Relaxed surfaces of ZrAlIr2 (P4/mmm)

Miller indices refer to the conventional cell with roughly a = 4.2 Å, c = 3.5 Å. A slab's termination, or an adsorbate's site, needn't be the most stable one. Unless it was free, the lattice is the bulk crystal's, which may come from another functional.

A (111) slab (7 Al, 14 Ir and 7 Zr atoms), relaxed in r2SCAN:
28
Lattice="5.5105 0 0 2.2763 5.0184 0 0 0 28.6952" pbc="T T F"
Zr 7.355 4.74 7.351
Al 3.504 2.258 7.606
Ir 6.277 2.204 7.694
Ir 4.6 4.806 7.694
Al 1.471 0.948 9.791
Ir 4.3 0.958 9.794
Ir 2.648 3.52 9.794
Zr 5.402 3.481 9.775
Zr 3.215 2.072 12.047
Ir 5.975 2.073 12.092
Ir 4.356 4.585 12.092
Al 7.106 4.58 12.054
Zr 0.958 0.617 14.348
Ir 3.713 0.617 14.348
Ir 2.096 3.127 14.348
Al 4.851 3.127 14.348
Al 2.596 1.673 16.641
Ir 5.347 1.668 16.603
Ir 3.727 4.18 16.603
Zr 6.488 4.181 16.648
Al 0.444 0.286 18.904
Ir 3.127 0.277 18.901
Ir 1.544 2.733 18.901
Zr 4.301 2.772 18.921
Ir 5.103 1.447 21.001
Ir 3.426 4.049 21.001
Al 6.198 3.995 21.089
Zr 2.347 1.513 21.344

A (101) slab (12 Al, 24 Ir and 12 Zr atoms), relaxed in r2SCAN:
48
Lattice="5.5105 0 0 0 8.4432 0 0 0 31.2799" pbc="T T F"
Al 2.124 6.332 7.816
Ir 4.805 6.332 7.915
Zr 0.284 0.11 8.762
Zr 0.284 4.112 8.762
Ir 3.014 4.266 9.117
Ir 3.014 8.399 9.117
Al 3.993 2.111 10.188
Ir 1.108 6.332 10.25
Ir 1.244 2.111 10.301
Al 4.03 6.332 10.285
Ir 5.055 0.024 11.538
Ir 5.055 4.197 11.538
Zr 2.29 4.253 11.597
Zr 2.29 8.412 11.597
Al 0.683 2.111 12.935
Ir 3.42 2.111 12.935
Al 0.638 6.332 12.906
Ir 3.439 6.332 12.969
Zr 4.571 0 14.265
Ir 1.813 4.239 14.325
Zr 4.571 4.222 14.265
Ir 1.813 8.426 14.325
Ir 0.172 2.111 15.629
Al 2.915 2.111 15.607
Ir 0.189 6.332 15.65
Al 2.957 6.332 15.672
Zr 1.3 0 17.015
Ir 4.059 0.017 16.955
Zr 1.3 4.222 17.015
Ir 4.059 4.205 16.955
Ir 2.433 2.111 18.311
Ir 2.451 6.332 18.345
Al 5.189 6.332 18.345
Al 5.233 2.111 18.374
Zr 3.581 0.032 19.683
Ir 0.817 4.246 19.742
Zr 3.581 4.19 19.683
Ir 0.817 8.419 19.742
Al 1.841 2.111 20.995
Ir 4.763 2.111 21.03
Ir 4.628 6.332 20.979
Al 1.879 6.332 21.092
Ir 2.857 0.044 22.162
Ir 2.857 4.177 22.162
Zr 0.077 4.332 22.518
Zr 0.077 8.333 22.518
Ir 1.066 2.111 23.365
Al 3.748 2.111 23.464

A (100) slab (4 Al, 8 Ir and 4 Zr atoms), relaxed in r2SCAN with the first 8 atoms held:
16
Lattice="3.5417 0 0 0 4.2216 0 0 0 29.7757" pbc="T T F"
Ir 1.771 0 11.722
Al 0 2.111 11.722
Zr 0 0 13.832
Ir 1.771 2.111 13.832
Ir 1.771 0 15.943
Al 0 2.111 15.943
Zr 0 0 18.054
Ir 1.771 2.111 18.054
Al 0 2.111 7.441
Ir 1.771 0 7.589
Zr 0 0 9.539
Ir 1.771 2.111 9.658
Ir 1.771 0 20.149
Al 0 2.111 20.191
Ir 1.771 2.111 22.081
Zr 0 0 22.438

A (211) slab (14 Al, 28 Ir and 14 Zr atoms), relaxed in r2SCAN:
56
Lattice="5.5105 0 0 1.9157 13.7507 0 0 0 26.6623" pbc="T T F"
Ir 6.098 13.442 7.581
Al 3.394 13.554 7.571
Zr 1.656 11.156 8.159
Al 5.083 1.721 8.532
Zr 0.872 4.398 8.502
Ir 4.376 11.242 8.52
Ir 3.745 3.879 8.821
Ir 2.048 1.922 9.02
Ir 2.805 8.946 9.31
Al 5.513 8.946 9.277
Zr 3.859 6.478 9.688
Ir 2.37 13.212 9.96
Zr 5.149 13.371 9.971
Ir 1.102 6.569 10.07
Al 3.47 10.966 10.838
Ir 6.289 10.951 10.846
Ir 5.238 4.242 10.965
Al 2.396 4.252 10.979
Zr 0.819 1.775 11.456
Ir 3.587 1.806 11.667
Ir 4.691 8.503 11.733
Zr 1.911 8.585 11.7
Ir 3.938 13.121 12.445
Ir 3.069 6.225 12.517
Al 6.722 13.118 12.47
Al 5.802 6.224 12.565
Ir 1.437 3.833 13.331
Zr 4.192 3.833 13.331
Ir 2.395 10.708 13.331
Zr 5.15 10.708 13.331
Al 2.582 1.441 14.097
Ir 5.315 1.44 14.145
Al 3.578 8.297 14.192
Ir 6.362 8.295 14.217
Ir 5.609 12.913 14.929
Ir 4.797 5.859 14.995
Zr 2.878 12.831 14.962
Zr 2.055 5.89 15.206
Al 0.478 3.413 15.683
Ir 3.146 3.423 15.697
Al 6.83 10.45 15.825
Ir 4.011 10.465 15.817
Ir 1.771 1.096 16.593
Zr 5.15 8.045 16.692
Ir 2.42 8.203 16.702
Zr 4.525 1.187 16.974
Ir 1.984 12.47 17.352
Al 4.787 12.47 17.385
Ir 0.826 5.743 17.642
Ir 4.639 3.786 17.841
Al 3.301 5.944 18.131
Ir 5.924 10.174 18.142
Zr 2.001 3.267 18.16
Zr 3.134 10.26 18.504
Al 1.395 7.862 19.091
Ir 4.202 7.974 19.081
